Relaxed structures from a DFT study of Si on Ga's site at the threading mixed (a+c) dislocation in GaN (P63mc)

They can include metastable forms and reference structures, such as a clean host or a free molecule. Learned potentials proposed many of the starting structures, and made any amorphous part.

The defect in the dipole's cell (Ga335N336Si, charge +1), relaxed in r2SCAN:
672
Lattice="19.2073 -19.3712 2.4399 18.9034 19.3712 -3.2153 0 0 10.3674" pbc="T T T"
N 16.946 12 -1.866
N 21.707 9.215 -1.777
N 20.164 11.987 -1.759
N 23.333 11.996 -1.797
N 15.464 14.849 -1.809
N 18.719 14.77 -1.657
N 21.915 14.763 -1.638
Ga 28.035 7.454 -1.511
Ga 13.676 10.163 -1.55
Ga 26.445 10.167 -1.377
N 20.62 17.535 -1.43
N 17.438 17.57 -1.433
Ga 16.889 10.121 -1.275
Ga 15.332 12.95 -1.315
Ga 24.909 7.427 -1.203
Ga 23.295 10.161 -1.182
Ga 24.934 12.917 -1.19
Ga 26.615 4.718 -1.124
Ga 18.546 7.351 -1.14
Ga 21.755 7.389 -1.086
Ga 20.111 10.134 -1.15
Ga 18.569 12.898 -1.128
Ga 21.77 12.907 -1.091
Ga 17.146 15.693 -0.997
Ga 20.337 4.612 -0.911
Ga 23.511 4.647 -0.935
Ga 20.354 15.67 -0.938
Ga 28.587 2.089 -0.768
Ga 25.468 1.909 -0.687
Ga 19.077 18.447 -0.708
Ga 35.351 0.967 -0.607
Ga 32.228 1.263 -0.599
Ga 19.149 1.82 -0.621
Ga 22.311 1.863 -0.627
Ga 30.313 -0.49 -0.507
N 32.551 4.761 -0.391
Ga 21.068 -0.93 -0.291
Ga 24.232 -0.894 -0.315
Ga 27.373 -0.815 -0.329
N 7.078 4.64 -0.28
Ga 12.853 0.537 -0.127
Ga 34.171 3.785 -0.109
N 10.353 4.574 -0.112
N 8.861 7.396 -0.061
Ga 26.217 -3.637 0.033
Ga 9.883 0.84 0.029
Ga 6.732 0.911 0.038
N 31.313 -4.394 0.123
Ga 3.568 0.917 0.052
N 10.522 10.209 0.102
N 12.119 7.325 0.221
Ga 16.795 -3.8 0.316
Ga 29.497 -3.571 0.256
Ga 5.443 3.694 0.263
Ga 8.654 3.663 0.331
N 29.553 4.797 0.265
Ga 28.021 -6.386 0.367
N 13.718 4.408 0.404
N 27.977 7.472 0.427
N 13.719 10.185 0.423
Ga 7.21 6.467 0.455
Ga 11.928 3.574 0.558
Ga 10.428 6.411 0.641
N 15.329 7.286 0.592
N 26.402 10.185 0.567
Ga 31.273 -6.296 0.73
N 12.202 -4.77 0.719
Ga 31.182 4.075 0.721
N 24.89 7.419 0.743
N 16.912 10.13 0.691
N 15.367 12.98 0.654
Ga 15.397 -6.586 0.829
N 26.595 4.689 0.817
N 18.565 7.334 0.823
N 20.111 10.137 0.808
N 23.275 10.168 0.768
N 18.567 12.92 0.832
N 24.89 12.947 0.759
N 10.64 -7.436 0.876
N 17.133 4.504 0.929
Ga 29.602 6.613 0.876
N 21.759 7.376 0.869
Ga 12.081 9.204 0.868
N 21.744 12.929 0.862
N 33.452 -1.648 0.953
N 20.367 4.581 1.05
N 23.527 4.621 1.016
Ga 13.673 6.287 1.018
N 17.123 15.727 0.964
N 20.315 15.704 1.019
Ga 28.014 9.28 1.054
Ga 13.691 12.058 1.075
N 7.547 -7.386 1.23
Ga 13.845 -4.061 1.18
Ga 33.106 -3.534 1.231
N 28.658 2.008 1.173
Ga 15.274 9.175 1.19
N 19.027 18.49 1.247
Ga 12.274 -6.581 1.328
N 9.222 -4.664 1.261
N 32.244 1.336 1.325
N 19.179 1.777 1.339
N 22.346 1.831 1.331
N 25.511 1.872 1.273
Ga 26.497 6.536 1.312
Ga 24.874 9.253 1.337
N 30.3 -0.522 1.417
N 35.351 1.02 1.352
N 16.019 1.633 1.354
Ga 28.184 3.834 1.414
Ga 16.952 6.4 1.405
Ga 18.506 9.202 1.404
Ga 16.926 11.987 1.351
Ga 23.335 11.995 1.437
Ga 15.437 14.809 1.402
Ga 10.689 -9.235 1.493
N 6.154 -4.606 1.491
Ga 20.188 6.451 1.549
Ga 23.368 6.48 1.519
Ga 21.712 9.227 1.453
Ga 20.152 11.978 1.467
N 11.202 -1.984 1.56
N 24.258 -0.928 1.641
N 27.386 -0.852 1.619
Ga 15.613 3.506 1.59
Ga 18.696 14.744 1.564
Ga 21.897 14.747 1.591
N 8.055 -1.849 1.679
N 14.768 -1.368 1.704
N 17.912 -1.061 1.724
N 21.094 -0.969 1.667
Ga 35.122 -0.869 1.745
Ga 18.815 3.65 1.747
Ga 25.134 3.731 1.686
Ga 9.16 -6.501 1.773
Ga 10.828 -3.821 1.843
N 4.889 -1.832 1.757
N 12.837 0.568 1.803
Ga 21.999 3.696 1.772
N 34.14 3.862 1.823
Ga 17.421 17.527 1.786
Ga 20.595 17.51 1.797
N 23.041 -3.714 1.95
Ga 32.112 -0.589 1.876
N 19.879 -3.753 2.022
N 26.25 -3.673 1.995
N 3.59 0.941 2.007
N 6.755 0.939 1.992
N 9.898 0.882 1.981
Ga 27.161 1.031 2.002
Ga 30.367 1.475 2.039
N 23.066 -14.726 2.124
Ga 7.763 -3.708 2.128
Ga 17.678 0.826 2.106
Ga 20.816 0.907 2.082
Ga 23.979 0.947 2.053
Ga 33.852 2.011 2.144
N 19.896 -14.723 2.193
N 21.625 -6.489 2.19
N 24.819 -6.46 2.176
N 29.52 -3.558 2.199
Ga 14.659 0.575 2.249
N 5.467 3.718 2.221
N 21.627 -11.982 2.27
N 24.826 -11.97 2.254
N 23.269 -9.226 2.262
N 26.487 -9.198 2.324
N 28.059 -6.398 2.331
N 16.774 -3.885 2.253
Ga 4.625 -3.692 2.25
N 8.685 3.698 2.294
N 16.775 -14.661 2.383
N 18.47 -11.971 2.429
N 20.091 -9.249 2.358
N 18.474 -6.541 2.371
Ga 19.563 -1.886 2.441
Ga 22.726 -1.842 2.389
Ga 25.89 -1.793 2.388
Ga 29.052 -1.666 2.352
Ga 12.881 -1.401 2.404
Ga 9.705 -1.004 2.382
Ga 6.518 -0.932 2.448
N 7.232 6.487 2.415
Ga 19.612 -18.456 2.53
Ga 16.397 -2.037 2.532
Ga 3.342 -0.926 2.488
N 11.961 3.596 2.516
N 31.067 3.758 2.538
N 16.933 -9.26 2.615
N 10.464 6.43 2.608
Ga 21.476 -15.685 2.726
N 15.327 -11.943 2.745
N 31.338 -6.284 2.71
Ga 21.496 -4.624 2.692
Ga 24.674 -4.586 2.673
Ga 11.566 1.698 2.713
Ga 2.046 1.845 2.735
Ga 5.212 1.849 2.711
Ga 8.386 1.816 2.724
Ga 18.338 -15.676 2.841
Ga 23.239 -7.372 2.846
N 15.339 -6.561 2.767
Ga 27.932 -4.498 2.805
N 29.542 6.548 2.813
N 12.117 9.2 2.841
Ga 20.062 -12.919 2.941
Ga 23.222 -12.909 2.853
Ga 21.696 -10.154 2.938
Ga 24.874 -10.127 2.913
Ga 20.089 -7.411 2.95
Ga 26.442 -7.329 2.905
Ga 18.391 -4.685 2.857
Ga 7.1 4.612 2.942
Ga 32.675 4.696 2.858
Ga 28.084 -10.115 3.039
N 13.784 -9.241 3.004
N 13.727 -3.782 2.998
N 13.735 6.299 2.996
N 27.965 9.248 2.995
N 13.714 12.075 3.048
Ga 18.551 -10.163 3.115
Ga 29.677 -7.274 3.144
Ga 10.36 4.53 3.101
Ga 16.937 -12.884 3.174
N 12.199 -11.896 3.192
Ga 16.967 -7.44 3.231
N 33.107 -3.511 3.199
Ga 8.851 7.378 3.155
N 15.304 9.176 3.162
N 12.212 -6.528 3.267
Ga 15.318 -4.721 3.325
N 26.446 6.487 3.256
N 24.847 9.234 3.284
Ga 10.489 10.192 3.314
N 16.938 12.015 3.319
Ga 15.41 -10.143 3.44
N 10.633 -9.207 3.434
Ga 31.354 -4.419 3.358
N 28.098 3.737 3.353
N 16.978 6.38 3.371
Ga 12.08 7.298 3.431
N 18.517 9.202 3.365
N 21.705 9.217 3.407
N 20.161 11.99 3.425
N 23.331 11.997 3.387
N 15.437 14.897 3.378
N 15.543 3.519 3.526
Ga 29.683 4.76 3.492
N 20.178 6.428 3.507
N 23.336 6.447 3.47
N 18.71 14.777 3.528
N 21.912 14.765 3.546
Ga 13.823 -12.805 3.582
N 25.073 3.677 3.633
Ga 13.76 4.418 3.641
Ga 13.676 10.167 3.634
Ga 13.838 -7.442 3.664
N 9.101 -6.462 3.716
N 35.081 -0.828 3.715
N 18.772 3.619 3.705
N 21.951 3.653 3.726
Ga 28.033 7.459 3.67
N 17.414 17.579 3.748
N 10.733 -3.739 3.779
N 32.085 -0.567 3.802
Ga 15.295 7.291 3.802
Ga 26.444 10.169 3.807
N 20.613 17.536 3.754
Ga 12.263 -10.102 3.862
Ga 16.886 10.128 3.908
Ga 15.322 12.972 3.866
Ga 12.349 -4.726 3.965
N 20.765 0.859 4.036
N 23.924 0.895 4.01
N 27.111 0.98 3.966
N 30.31 1.346 3.989
Ga 18.544 7.354 4.043
Ga 24.908 7.428 3.981
Ga 20.109 10.137 4.034
Ga 23.294 10.162 4.001
Ga 24.933 12.919 3.994
Ga 10.705 -7.413 4.121
N 7.696 -3.66 4.075
N 17.631 0.787 4.056
N 33.824 2.087 4.105
Ga 17.086 4.555 4.142
Ga 26.616 4.719 4.057
Ga 21.754 7.39 4.098
Ga 18.565 12.904 4.056
Ga 21.769 12.909 4.092
N 4.572 -3.653 4.202
Ga 33.442 -1.725 4.245
N 14.622 0.548 4.183
Ga 23.511 4.648 4.248
Ga 17.137 15.704 4.19
Ga 20.351 15.671 4.247
N 22.679 -1.892 4.344
N 25.848 -1.845 4.345
N 28.976 -1.754 4.304
N 12.828 -1.328 4.34
N 9.645 -0.953 4.342
Ga 20.337 4.613 4.273
N 19.515 -1.939 4.397
N 3.287 -0.884 4.443
N 6.457 -0.886 4.404
Ga 28.613 2.088 4.408
N 19.626 -18.425 4.485
Ga 7.572 -7.382 4.47
Ga 9.251 -4.688 4.504
N 16.396 -2.114 4.483
Ga 25.472 1.912 4.5
Ga 19.07 18.45 4.476
N 21.45 -4.664 4.644
N 24.651 -4.619 4.633
Ga 35.34 0.97 4.56
Ga 32.2 1.24 4.577
Ga 15.994 1.709 4.576
Ga 19.15 1.821 4.563
Ga 22.312 1.864 4.558
N 21.491 -15.663 4.679
Ga 6.148 -4.621 4.726
Ga 30.336 -0.551 4.699
N 11.502 1.78 4.671
N 1.991 1.885 4.688
N 5.164 1.888 4.666
N 8.344 1.864 4.68
N 18.338 -15.646 4.789
N 23.23 -12.893 4.808
N 23.221 -7.387 4.801
N 18.318 -4.74 4.802
N 27.929 -4.547 4.776
Ga 11.15 -2.071 4.793
N 32.596 4.816 4.79
N 20.053 -12.903 4.89
N 21.682 -10.152 4.889
N 24.88 -10.124 4.871
N 20.047 -7.43 4.897
N 26.448 -7.344 4.868
Ga 8.024 -1.883 4.906
Ga 14.74 -1.284 4.941
Ga 17.891 -0.998 4.946
Ga 21.068 -0.929 4.894
Ga 24.231 -0.891 4.87
Ga 27.374 -0.81 4.854
N 7.078 4.639 4.904
N 28.109 -10.113 5.005
Ga 4.862 -1.855 4.985
N 16.907 -12.863 5.115
N 18.516 -10.162 5.06
N 29.716 -7.286 5.118
Ga 12.853 0.537 5.057
Ga 34.175 3.788 5.066
N 10.353 4.573 5.072
N 8.86 7.394 5.122
Ga 18.098 -17.509 5.249
N 16.901 -7.469 5.173
Ga 23.016 -3.68 5.176
Ga 26.22 -3.636 5.214
Ga 9.883 0.84 5.213
Ga 3.566 0.917 5.235
Ga 6.731 0.91 5.221
N 15.204 -4.81 5.262
N 31.319 -4.379 5.312
Ga 19.867 -3.712 5.254
N 10.522 10.204 5.285
Ga 19.954 -14.756 5.427
Ga 23.106 -14.753 5.353
N 15.357 -10.157 5.381
Ga 21.625 -6.463 5.422
Ga 24.802 -6.434 5.402
Ga 29.496 -3.567 5.446
Ga 5.443 3.693 5.447
N 29.527 4.832 5.437
N 12.119 7.323 5.405
N 13.761 -12.84 5.521
Ga 21.661 -11.991 5.503
Ga 24.838 -11.98 5.479
Ga 23.276 -9.217 5.492
Ga 26.473 -9.195 5.545
Ga 28.021 -6.385 5.55
Ga 16.796 -3.799 5.499
Ga 8.654 3.662 5.514
Ga 16.861 -14.705 5.626
Ga 20.12 -9.238 5.595
N 13.765 -7.476 5.604
Ga 18.497 -6.509 5.611
N 13.718 4.407 5.587
Ga 7.209 6.466 5.638
N 27.968 7.484 5.611
N 13.72 10.182 5.607
Ga 18.527 -11.985 5.668
Ga 11.928 3.573 5.741
N 12.201 -10.132 5.802
Ga 31.187 4.198 5.833
Ga 10.428 6.41 5.825
N 15.329 7.284 5.776
N 26.399 10.19 5.751
N 15.367 12.977 5.832
Ga 16.985 -9.263 5.855
Ga 31.273 -6.292 5.915
N 12.202 -4.769 5.903
N 24.889 7.419 5.927
N 16.912 10.129 5.874
N 24.888 12.949 5.943
Ga 15.402 -11.966 5.983
Ga 15.398 -6.584 6.012
N 26.594 4.69 6
N 18.565 7.333 6.007
N 20.111 10.137 5.991
N 23.274 10.169 5.952
N 18.566 12.92 6.016
N 21.744 12.93 6.046
N 10.64 -7.433 6.06
N 17.134 4.504 6.113
Ga 29.594 6.639 6.059
N 21.76 7.375 6.052
Ga 12.081 9.202 6.052
Ga 13.843 -9.264 6.248
N 20.369 4.58 6.234
N 23.53 4.619 6.2
Ga 13.673 6.286 6.202
Ga 28.01 9.289 6.239
N 17.122 15.728 6.15
N 20.316 15.704 6.203
N 33.34 -1.523 6.287
Ga 13.69 12.054 6.258
Ga 12.27 -11.924 6.434
N 7.546 -7.384 6.413
N 9.222 -4.663 6.444
Ga 13.846 -4.059 6.363
Ga 33.061 -3.498 6.434
N 28.718 2.01 6.366
Ga 15.275 9.174 6.373
N 19.033 18.491 6.429
Ga 12.274 -6.579 6.511
N 35.372 1.03 6.517
N 16.021 1.632 6.538
N 19.183 1.777 6.523
N 22.355 1.83 6.516
N 25.536 1.869 6.46
Ga 26.495 6.538 6.496
Ga 24.873 9.254 6.521
Ga 16.927 11.984 6.533
N 30.469 -0.782 6.592
N 32.258 1.182 6.58
Ga 28.184 3.84 6.586
Ga 16.952 6.399 6.589
Ga 18.506 9.201 6.587
Ga 21.712 9.227 6.637
Ga 23.335 11.995 6.62
Ga 15.44 14.798 6.585
Ga 10.688 -9.233 6.675
N 6.153 -4.605 6.674
N 11.202 -1.984 6.743
Ga 20.188 6.451 6.733
Ga 23.368 6.479 6.703
Ga 20.152 11.978 6.651
Ga 18.697 14.744 6.748
N 24.275 -0.928 6.826
N 27.438 -0.861 6.808
Ga 15.614 3.505 6.774
Ga 21.898 14.747 6.775
N 4.887 -1.832 6.941
N 8.054 -1.849 6.863
N 14.769 -1.368 6.887
N 17.915 -1.061 6.908
N 21.1 -0.969 6.851
Ga 35.123 -0.838 6.949
Ga 18.817 3.649 6.93
Ga 25.138 3.728 6.87
Ga 9.159 -6.5 6.957
Ga 10.828 -3.821 7.027
N 12.837 0.568 6.986
Ga 22.002 3.695 6.956
N 34.127 3.834 6.998
Ga 17.428 17.529 6.974
Ga 20.598 17.51 6.981
N 23.043 -3.713 7.133
Si 32.047 -0.517 7.084
N 18.038 -17.46 7.201
N 19.881 -3.752 7.205
N 26.254 -3.676 7.177
N 3.591 0.941 7.19
N 6.755 0.939 7.176
N 9.898 0.882 7.164
Ga 23.994 0.947 7.236
Ga 27.205 1.026 7.184
N 23.066 -14.727 7.308
Ga 7.762 -3.707 7.312
Ga 17.68 0.826 7.29
Ga 20.822 0.907 7.266
Ga 30.465 1.805 7.301
Ga 33.89 1.982 7.329
N 19.897 -14.723 7.376
N 24.826 -11.972 7.437
N 23.269 -9.226 7.446
N 21.626 -6.488 7.374
N 24.819 -6.46 7.36
N 16.775 -3.884 7.436
Ga 4.624 -3.691 7.434
N 29.516 -3.613 7.399
Ga 14.659 0.575 7.433
N 5.467 3.718 7.405
N 21.628 -11.982 7.454
N 20.093 -9.247 7.542
N 26.485 -9.204 7.507
N 28.053 -6.414 7.515
Ga 29.09 -1.714 7.546
N 8.684 3.698 7.477
N 16.783 -14.658 7.57
N 18.474 -11.969 7.613
N 18.476 -6.538 7.554
Ga 19.567 -1.885 7.625
Ga 22.736 -1.841 7.572
Ga 25.915 -1.792 7.567
Ga 12.881 -1.401 7.587
Ga 9.704 -1.003 7.566
Ga 6.516 -0.931 7.632
N 31.059 3.735 7.637
N 7.231 6.487 7.599
Ga 19.607 -18.455 7.712
Ga 16.399 -2.036 7.715
Ga 3.34 -0.925 7.672
N 11.961 3.595 7.699
N 16.939 -9.252 7.797
N 10.463 6.43 7.791
Ga 21.476 -15.686 7.909
N 15.343 -11.924 7.926
N 31.337 -6.297 7.891
Ga 21.498 -4.623 7.875
Ga 24.675 -4.584 7.856
Ga 11.566 1.698 7.897
Ga 2.048 1.845 7.919
Ga 5.213 1.849 7.895
Ga 8.386 1.816 7.907
Ga 18.34 -15.677 8.024
Ga 23.222 -12.91 8.037
Ga 23.238 -7.372 8.03
N 15.341 -6.559 7.95
Ga 18.393 -4.682 8.041
Ga 27.921 -4.521 7.994
Ga 32.682 4.663 8.047
N 29.547 6.534 7.997
N 12.116 9.198 8.025
Ga 20.063 -12.919 8.125
Ga 21.697 -10.154 8.122
Ga 24.872 -10.13 8.097
Ga 20.09 -7.41 8.134
Ga 26.438 -7.337 8.089
Ga 7.099 4.612 8.126
Ga 28.083 -10.118 8.223
N 13.787 -9.236 8.188
N 13.727 -3.78 8.182
N 13.735 6.298 8.18
N 27.968 9.244 8.179
N 13.714 12.068 8.232
Ga 18.553 -10.161 8.299
Ga 29.675 -7.281 8.328
Ga 10.36 4.53 8.285
Ga 8.85 7.377 8.339
N 15.305 9.173 8.346
Ga 16.942 -12.881 8.357
N 12.204 -11.887 8.377
Ga 16.97 -7.435 8.415
N 33.101 -3.528 8.384
N 26.447 6.485 8.44
N 12.212 -6.526 8.451
Ga 15.319 -4.718 8.508
Ga 31.334 -4.433 8.537
N 28.101 3.735 8.529
N 18.52 9.197 8.549
N 24.849 9.232 8.468
Ga 10.488 10.191 8.498
Ga 15.418 -10.13 8.625
N 10.633 -9.203 8.617
N 16.978 6.379 8.555
Ga 12.079 7.297 8.615
N 15.543 3.518 8.71
Ga 29.68 4.758 8.699
N 20.179 6.426 8.69
N 23.337 6.446 8.654
Ga 13.844 -12.767 8.771
Ga 13.84 -7.438 8.847
N 25.075 3.675 8.817
Ga 13.759 4.417 8.825
N 9.1 -6.461 8.9
N 35.107 -0.812 8.892
N 32.099 -0.551 8.85
N 18.772 3.618 8.888
N 21.952 3.652 8.91
Ga 12.264 -10.093 9.045
N 10.733 -3.738 8.963
Ga 15.295 7.29 8.986
Ga 12.349 -4.724 9.149
N 27.106 0.97 9.141
N 17.63 0.786 9.239
N 20.764 0.857 9.219
N 23.921 0.892 9.192
N 30.321 1.388 9.173
Ga 10.705 -7.409 9.304
N 7.696 -3.659 9.258
N 33.852 2.085 9.269
Ga 17.086 4.554 9.326
N 4.572 -3.652 9.386
Ga 33.457 -1.74 9.358
N 14.622 0.547 9.366
N 22.68 -1.893 9.527
N 25.851 -1.849 9.523
N 28.999 -1.753 9.491
N 12.828 -1.328 9.524
N 9.645 -0.952 9.525
N 19.515 -1.941 9.58
N 3.289 -0.884 9.626
N 6.458 -0.885 9.588
N 19.629 -18.424 9.668
Ga 7.57 -7.379 9.654
Ga 9.251 -4.687 9.688
N 16.396 -2.115 9.667
N 21.449 -4.665 9.828
N 24.649 -4.619 9.816
Ga 15.994 1.708 9.76
N 5.165 1.889 9.849
N 21.489 -15.663 9.863
Ga 6.148 -4.62 9.91
N 11.502 1.781 9.855
N 1.994 1.886 9.872
N 8.344 1.864 9.864
N 18.337 -15.645 9.974
N 23.229 -12.893 9.992
N 23.22 -7.388 9.985
N 18.317 -4.742 9.986
N 27.924 -4.549 9.964
Ga 11.15 -2.07 9.976
N 20.05 -12.904 10.074
N 21.681 -10.152 10.073
N 24.879 -10.124 10.055
N 20.045 -7.432 10.081
N 26.448 -7.345 10.053
Ga 8.024 -1.882 10.089
Ga 14.74 -1.285 10.124
Ga 17.891 -0.999 10.129
N 18.513 -10.167 10.244
N 28.108 -10.114 10.189
Ga 4.863 -1.854 10.169
N 16.899 -12.873 10.299
N 29.714 -7.29 10.302
Ga 18.109 -17.506 10.436
N 16.899 -7.474 10.358
N 15.203 -4.812 10.446
Ga 19.865 -3.713 10.438
Ga 23.015 -3.681 10.36
Ga 23.105 -14.753 10.537
Ga 19.954 -14.755 10.611
N 15.352 -10.169 10.567
Ga 21.624 -6.464 10.606
Ga 24.801 -6.434 10.586
N 13.751 -12.87 10.711
Ga 21.659 -11.992 10.687
Ga 24.837 -11.98 10.663
Ga 23.275 -9.217 10.676
Ga 26.473 -9.196 10.73
Ga 16.853 -14.716 10.808
Ga 20.118 -9.24 10.778
N 13.764 -7.479 10.788
Ga 18.495 -6.512 10.795
Ga 18.522 -11.99 10.852
N 12.201 -10.139 10.984
Ga 16.981 -9.269 11.04
Ga 15.395 -11.979 11.173
Ga 13.842 -9.267 11.432
Ga 12.271 -11.929 11.622
N 18.044 -17.46 12.389
